Relaxed point defects in ZrP2 (Pnma)

Each is one defect in a periodic cell, named by the atoms that it adds and removes. Nearby atoms may have rearranged, and its site needn't be the most stable one. Unless it was free, the lattice is the bulk crystal's, which may come from another functional.

One interstitial H atom (HP16Zr8), relaxed in r2SCAN with the lattice free:
25
Lattice="0 7.0728 0 6.5738 -10.6093 0.0277 -0.0373 10.6093 -8.8484" pbc="T T T"
P 0.657 15.001 -8.48
P 0.68 11.464 -8.449
P 2.618 6.157 -7.536
P 2.618 9.699 -7.536
Zr 4.68 4.391 -7.36
Zr 4.765 7.928 -7.231
Zr 1.403 7.928 -5.845
Zr 1.42 11.464 -5.832
P 5.927 -0.934 -5.64
P 5.927 2.644 -5.64
P 3.938 0.855 -4.709
P 3.962 4.391 -4.74
P 2.532 2.614 -4.061
P 2.532 6.169 -4.061
P 0.564 4.392 -3.136
P 0.562 7.928 -3.139
Zr 5.094 -4.471 -2.95
Zr 5.094 -0.892 -2.95
P 3.7 -2.681 -1.569
Zr 1.761 -0.884 -1.46
Zr 1.761 2.594 -1.46
P 3.854 0.855 -1.249
P 5.876 -7.986 -0.283
P 5.876 -4.45 -0.283
H 3.837 -2.681 -0.156
